Relaxed structures: Fm-3m SrSe(100) on F-43m DyNiSb(100)

2 cells of SrSe(100) on 2 of DyNiSb(100), with [010] along [001]; the film is strained by +0.7% and +0.7% in the plane and +0.0% along its normal. The learned potential PET-MAD placed the film on the substrate, for up to three pairs of terminations. DFT then relaxed up to 6 Å on each side of the interface, with the rest of the substrate held and the rest of the film rigid, and the same atoms of each slab alone.

The interface (14 Dy, 14 Ni, 14 Sb, 12 Se and 12 Sr atoms), relaxed in r2SCAN+rVV10:
66
Lattice="4.4503 4.4503 0 -4.4503 4.4503 0 0 0 51.84" pbc="T T F"
Ni -2.224 4.453 6.52
Sb -2.228 2.236 7.669
Dy 0.083 4.453 7.71
Dy 4.364 4.454 7.71
Sb -2.227 6.668 7.667
Ni 0 2.228 9.285
Ni 0 6.678 9.284
Dy -2.227 2.232 10.849
Sb 0.006 4.45 10.85
Sb 4.44 4.451 10.85
Dy -2.225 6.669 10.848
Ni -2.225 4.45 12.421
Ni 2.225 4.45 12.421
Dy 0 0 13.995
Sb -2.225 2.225 13.995
Sb 2.225 2.225 13.995
Dy 0 4.45 13.995
Ni 0 2.225 15.568
Ni 0 6.675 15.568
Sb 0 0 17.142
Dy -2.225 2.225 17.142
Dy 2.225 2.225 17.142
Sb 0 4.45 17.142
Ni -2.225 4.45 18.715
Ni 2.225 4.45 18.715
Dy 0 0 20.289
Sb -2.225 2.225 20.289
Sb 2.225 2.225 20.289
Dy 0 4.45 20.289
Ni 0 2.225 21.862
Ni 0 6.675 21.862
Dy -2.216 2.225 23.413
Dy 2.216 2.225 23.413
Sb 0 4.462 23.451
Sb 0 8.889 23.451
Ni -2.225 4.451 24.998
Ni 2.226 4.451 24.998
Sb -2.149 2.225 26.512
Sb 2.15 2.226 26.512
Dy 0 4.562 26.645
Dy 0 8.79 26.646
Ni 0.001 2.226 27.953
Se 0.001 0.171 29.628
Se 0.001 4.279 29.628
Sr -2.07 6.676 29.758
Sr 2.071 6.676 29.758
Sr 0.001 0.038 32.808
Sr 0.002 4.413 32.808
Se -2.189 6.676 32.836
Se 2.192 6.676 32.836
Sr -2.224 2.225 35.932
Se -4.449 4.451 35.932
Se 0.002 4.451 35.932
Sr -2.224 6.676 35.932
Se -2.224 2.225 39.059
Sr -4.449 4.451 39.059
Sr 0.002 4.451 39.059
Se -2.224 6.676 39.059
Se 0.002 0.004 42.164
Sr -2.218 2.23 42.19
Se 0.002 4.454 42.164
Sr -2.218 6.681 42.19
Sr 0.003 0.004 45.219
Sr 0.003 4.454 45.219
Se -2.223 2.229 45.3
Se 2.227 2.23 45.3

The strained slab of Fm-3m SrSe(100) alone (12 Se and 12 Sr atoms), relaxed in r2SCAN+rVV10:
24
Lattice="4.4503 4.4503 0 -4.4503 4.4503 0 0 0 28.8" pbc="T T F"
Se -4.444 4.453 6.596
Se 0.007 4.453 6.596
Sr -2.217 2.227 6.677
Sr -2.217 6.677 6.677
Se -2.22 2.227 9.732
Sr -4.444 4.451 9.706
Sr 0.007 4.451 9.706
Se -2.22 6.677 9.732
Sr -2.219 2.224 12.836
Se -4.444 4.449 12.836
Se 0.006 4.449 12.836
Sr -2.219 6.674 12.836
Se -2.219 2.224 15.963
Sr -4.444 4.449 15.963
Sr 0.006 4.449 15.963
Se -2.219 6.674 15.963
Sr -2.214 2.229 19.093
Se -4.444 4.453 19.068
Se 0.007 4.453 19.068
Sr -2.214 6.679 19.093
Sr -4.442 4.453 22.123
Sr 0.008 4.453 22.123
Se -2.219 2.228 22.204
Se -2.218 6.678 22.204
